Relaxed structures from a DFT study of Al(C2H5) adsorbed on Al-terminated γ-TiAl(110)

They can include metastable forms and reference structures, such as a clean host or a free molecule. Learned potentials proposed many of the starting structures, and made any amorphous part.

A slab (Al49C2H5Ti36), relaxed in rev-vdW-DF2 with the first 48 atoms held:
92
Lattice="12.1905 0 0 -4.0635 11.2331 0 0 0 27.5" pbc="T T F"
Al 0 1.404 6
Al 4.064 1.404 6
Al 8.127 1.404 6
Al 0 4.212 6
Al 4.064 4.212 6
Al 8.127 4.212 6
Al 0 7.021 6
Al 4.064 7.021 6
Al 8.127 7.021 6
Al 0 9.829 6
Al 4.064 9.829 6
Al 8.127 9.829 6
Ti 2.032 0 7.404
Ti 6.095 0 7.404
Ti 10.159 0 7.404
Ti 2.032 2.808 7.404
Ti 6.095 2.808 7.404
Ti 10.159 2.808 7.404
Ti -2.032 5.617 7.404
Ti 2.032 5.617 7.404
Ti 6.095 5.617 7.404
Ti -2.032 8.425 7.404
Ti 2.032 8.425 7.404
Ti 6.095 8.425 7.404
Al 0 1.404 8.808
Al 4.064 1.404 8.808
Al 8.127 1.404 8.808
Al 0 4.212 8.808
Al 4.064 4.212 8.808
Al 8.127 4.212 8.808
Al 0 7.021 8.808
Al 4.064 7.021 8.808
Al 8.127 7.021 8.808
Al 0 9.829 8.808
Al 4.064 9.829 8.808
Al 8.127 9.829 8.808
Ti 2.032 0 10.212
Ti 6.095 0 10.212
Ti 10.159 0 10.212
Ti 2.032 2.808 10.212
Ti 6.095 2.808 10.212
Ti 10.159 2.808 10.212
Ti -2.032 5.617 10.212
Ti 2.032 5.617 10.212
Ti 6.095 5.617 10.212
Ti -2.032 8.425 10.212
Ti 2.032 8.425 10.212
Ti 6.095 8.425 10.212
Al -0.009 1.402 11.637
Al 4.07 1.403 11.635
Al 8.129 1.42 11.612
Al 0 4.207 11.643
Al 4.058 4.198 11.642
Al 8.133 4.232 11.63
Al 0 7.025 11.643
Al 4.058 7.001 11.629
Al 8.133 7.035 11.643
Al 0.01 9.83 11.636
Al 4.061 9.814 11.611
Al 8.121 9.83 11.64
Ti 2.036 -0.001 12.989
Ti 6.172 0.003 13.013
Ti 10.08 -0.001 13.015
Ti 6.135 2.818 13.039
Ti 10.13 2.821 13.038
Ti 6.094 5.616 13.045
Ti 2.064 8.409 13.034
Ti 6.051 8.415 13.038
Ti 2.02 2.766 13.093
Ti -2.026 5.647 13.058
Ti 2.027 5.585 13.056
Ti -2.019 8.467 13.096
Al 4.178 1.391 14.347
Al -0.12 1.388 14.354
Al 8.13 1.419 14.363
Al -0.022 4.201 14.377
Al 4.079 4.187 14.368
Al 8.133 4.237 14.366
Al 0.025 7.031 14.376
Al 4.057 6.994 14.366
Al 8.109 7.043 14.368
Al 0.128 9.84 14.353
Al 4.057 9.815 14.362
Al 8.002 9.837 14.355
Al -2.038 11.194 15.569
C 2.118 0.009 17.551
H 4.248 0.5 17.76
H 3.184 1.917 17.77
H 1.148 0.371 17.933
H -1.852 10.2 17.904
C 3.267 0.869 18.099
H 3.284 0.874 19.201

A slab (Al49C2H5Ti36), relaxed in rev-vdW-DF2 with the first 48 atoms held:
92
Lattice="12.1905 0 0 -4.0635 11.2331 0 0 0 27.5" pbc="T T F"
Al 0 1.404 6
Al 4.064 1.404 6
Al 8.127 1.404 6
Al 0 4.212 6
Al 4.064 4.212 6
Al 8.127 4.212 6
Al 0 7.021 6
Al 4.064 7.021 6
Al 8.127 7.021 6
Al 0 9.829 6
Al 4.064 9.829 6
Al 8.127 9.829 6
Ti 2.032 0 7.404
Ti 6.095 0 7.404
Ti 10.159 0 7.404
Ti 2.032 2.808 7.404
Ti 6.095 2.808 7.404
Ti 10.159 2.808 7.404
Ti -2.032 5.617 7.404
Ti 2.032 5.617 7.404
Ti 6.095 5.617 7.404
Ti -2.032 8.425 7.404
Ti 2.032 8.425 7.404
Ti 6.095 8.425 7.404
Al 0 1.404 8.808
Al 4.064 1.404 8.808
Al 8.127 1.404 8.808
Al 0 4.212 8.808
Al 4.064 4.212 8.808
Al 8.127 4.212 8.808
Al 0 7.021 8.808
Al 4.064 7.021 8.808
Al 8.127 7.021 8.808
Al 0 9.829 8.808
Al 4.064 9.829 8.808
Al 8.127 9.829 8.808
Ti 2.032 0 10.212
Ti 6.095 0 10.212
Ti 10.159 0 10.212
Ti 2.032 2.808 10.212
Ti 6.095 2.808 10.212
Ti 10.159 2.808 10.212
Ti -2.032 5.617 10.212
Ti 2.032 5.617 10.212
Ti 6.095 5.617 10.212
Ti -2.032 8.425 10.212
Ti 2.032 8.425 10.212
Ti 6.095 8.425 10.212
Al 0.01 1.407 11.635
Al 4.061 1.389 11.612
Al 8.12 1.405 11.638
Al 0.007 4.213 11.638
Al 4.066 4.228 11.611
Al 8.118 4.21 11.638
Al -0.006 7.006 11.643
Al 4.069 7.041 11.63
Al 8.127 7.016 11.643
Al -0.006 9.809 11.63
Al 4.069 9.844 11.643
Al 8.127 9.833 11.643
Ti 2.11 2.81 13.013
Ti 6.017 2.806 13.014
Ti 10.16 2.808 12.989
Ti 2.075 5.627 13.039
Ti 6.064 5.631 13.035
Ti 2.032 8.425 13.046
Ti -2.003 11.219 13.036
Ti 1.99 11.224 13.04
Ti 10.172 0.043 13.094
Ti 10.146 5.574 13.096
Ti -2.038 8.393 13.057
Ti 6.101 8.457 13.057
Al 0.121 1.42 14.349
Al 4.058 1.389 14.363
Al 8.01 1.414 14.351
Al 0.122 4.203 14.351
Al 4.069 4.227 14.362
Al 7.999 4.2 14.357
Al 0.017 6.997 14.368
Al 4.071 7.047 14.366
Al 8.102 7.011 14.377
Al -0.007 9.804 14.366
Al 8.151 9.841 14.377
Al 4.048 9.854 14.368
Al 10.153 2.829 15.569
C 10.223 2.735 17.55
H 10.669 0.591 17.725
H -0.083 1.624 17.745
H 9.189 2.674 17.931
H 10.626 3.693 17.92
C 11.059 1.558 18.078
H 11.07 1.526 19.18

A slab (Al49C2H5Ti36), relaxed in rev-vdW-DF2 with the first 48 atoms held:
92
Lattice="12.1905 0 0 -4.0635 11.2331 0 0 0 27.5" pbc="T T F"
Al 0 1.404 6
Al 4.064 1.404 6
Al 8.127 1.404 6
Al 0 4.212 6
Al 4.064 4.212 6
Al 8.127 4.212 6
Al 0 7.021 6
Al 4.064 7.021 6
Al 8.127 7.021 6
Al 0 9.829 6
Al 4.064 9.829 6
Al 8.127 9.829 6
Ti 2.032 0 7.404
Ti 6.095 0 7.404
Ti 10.159 0 7.404
Ti 2.032 2.808 7.404
Ti 6.095 2.808 7.404
Ti 10.159 2.808 7.404
Ti -2.032 5.617 7.404
Ti 2.032 5.617 7.404
Ti 6.095 5.617 7.404
Ti -2.032 8.425 7.404
Ti 2.032 8.425 7.404
Ti 6.095 8.425 7.404
Al 0 1.404 8.808
Al 4.064 1.404 8.808
Al 8.127 1.404 8.808
Al 0 4.212 8.808
Al 4.064 4.212 8.808
Al 8.127 4.212 8.808
Al 0 7.021 8.808
Al 4.064 7.021 8.808
Al 8.127 7.021 8.808
Al 0 9.829 8.808
Al 4.064 9.829 8.808
Al 8.127 9.829 8.808
Ti 2.032 0 10.212
Ti 6.095 0 10.212
Ti 10.159 0 10.212
Ti 2.032 2.808 10.212
Ti 6.095 2.808 10.212
Ti 10.159 2.808 10.212
Ti -2.032 5.617 10.212
Ti 2.032 5.617 10.212
Ti 6.095 5.617 10.212
Ti -2.032 8.425 10.212
Ti 2.032 8.425 10.212
Ti 6.095 8.425 10.212
Al 0.006 1.423 11.63
Al 4.063 1.399 11.643
Al 8.121 1.389 11.642
Al 0.006 4.227 11.643
Al 4.063 4.217 11.644
Al 8.121 4.192 11.629
Al -0.006 7.021 11.639
Al 4.073 7.022 11.637
Al 8.125 7.005 11.611
Al -0.01 9.827 11.637
Al 4.07 9.828 11.636
Al 8.129 9.844 11.612
Ti 2.002 0.013 13.036
Ti 10.199 0.009 13.039
Ti 10.158 2.807 13.045
Ti 6.127 5.601 13.035
Ti 10.115 5.606 13.038
Ti -2.11 8.423 13.014
Ti 2.033 8.425 12.988
Ti 6.173 8.427 13.014
Ti 2.037 2.839 13.058
Ti 6.09 2.776 13.057
Ti 2.044 5.659 13.097
Ti 2.019 11.19 13.093
Al 4.179 9.816 14.348
Al 0.006 1.429 14.366
Al 4.04 1.392 14.377
Al 8.143 1.378 14.368
Al -0.018 4.235 14.368
Al 4.089 4.223 14.377
Al 8.12 4.186 14.366
Al -0.123 7.028 14.353
Al 4.191 7.033 14.354
Al 8.122 7.006 14.362
Al -0.122 9.814 14.354
Al 8.132 9.843 14.362
Al 2.026 8.399 15.568
C 2.074 8.506 17.549
H 2.277 10.69 17.701
H 3.82 9.823 17.751
H 2.582 7.603 17.928
H 1.037 8.451 17.923
C 2.767 9.775 18.071
H 2.759 9.821 19.172

A slab (Al49C2H5Ti36), relaxed in rev-vdW-DF2 with the first 48 atoms held:
92
Lattice="12.1905 0 0 -4.0635 11.2331 0 0 0 27.5" pbc="T T F"
Al 0 1.404 6
Al 4.064 1.404 6
Al 8.127 1.404 6
Al 0 4.212 6
Al 4.064 4.212 6
Al 8.127 4.212 6
Al 0 7.021 6
Al 4.064 7.021 6
Al 8.127 7.021 6
Al 0 9.829 6
Al 4.064 9.829 6
Al 8.127 9.829 6
Ti 2.032 0 7.404
Ti 6.095 0 7.404
Ti 10.159 0 7.404
Ti 2.032 2.808 7.404
Ti 6.095 2.808 7.404
Ti 10.159 2.808 7.404
Ti -2.032 5.617 7.404
Ti 2.032 5.617 7.404
Ti 6.095 5.617 7.404
Ti -2.032 8.425 7.404
Ti 2.032 8.425 7.404
Ti 6.095 8.425 7.404
Al 0 1.404 8.808
Al 4.064 1.404 8.808
Al 8.127 1.404 8.808
Al 0 4.212 8.808
Al 4.064 4.212 8.808
Al 8.127 4.212 8.808
Al 0 7.021 8.808
Al 4.064 7.021 8.808
Al 8.127 7.021 8.808
Al 0 9.829 8.808
Al 4.064 9.829 8.808
Al 8.127 9.829 8.808
Ti 2.032 0 10.212
Ti 6.095 0 10.212
Ti 10.159 0 10.212
Ti 2.032 2.808 10.212
Ti 6.095 2.808 10.212
Ti 10.159 2.808 10.212
Ti -2.032 5.617 10.212
Ti 2.032 5.617 10.212
Ti 6.095 5.617 10.212
Ti -2.032 8.425 10.212
Ti 2.032 8.425 10.212
Ti 6.095 8.425 10.212
Al -0.006 1.384 11.63
Al 4.069 1.419 11.643
Al 8.127 1.409 11.643
Al -0.002 4.197 11.611
Al 4.057 4.213 11.639
Al 8.136 4.214 11.637
Al 0.002 7.036 11.612
Al 4.054 7.018 11.635
Al 8.134 7.02 11.637
Al 0.006 9.849 11.63
Al 4.063 9.824 11.643
Al 8.122 9.814 11.642
Ti 2.032 0 13.046
Ti 1.989 2.798 13.039
Ti 10.189 2.794 13.035
Ti -1.954 5.619 13.014
Ti 1.954 5.614 13.014
Ti 6.096 5.617 12.988
Ti -1.99 8.435 13.039
Ti 2.003 8.439 13.036
Ti 6.102 0.031 13.057
Ti 6.109 2.851 13.096
Ti 6.082 8.382 13.093
Ti 6.089 11.201 13.057
Al 3.942 7.005 14.35
Al -0.007 1.378 14.366
Al 4.047 1.428 14.368
Al 8.152 1.414 14.377
Al -0.006 4.198 14.362
Al 3.943 4.223 14.352
Al 8.254 4.226 14.356
Al 0.005 7.036 14.362
Al 8.245 7.011 14.351
Al 4.04 9.817 14.377
Al 8.142 9.805 14.368
Al 0.007 9.855 14.366
Al 6.101 5.604 15.567
C 6.05 5.722 17.548
H 4.323 7.068 17.733
H 5.881 7.909 17.686
H 5.526 4.83 17.932
H 7.084 5.654 17.926
C 5.374 7.005 18.059
H 5.377 7.056 19.16
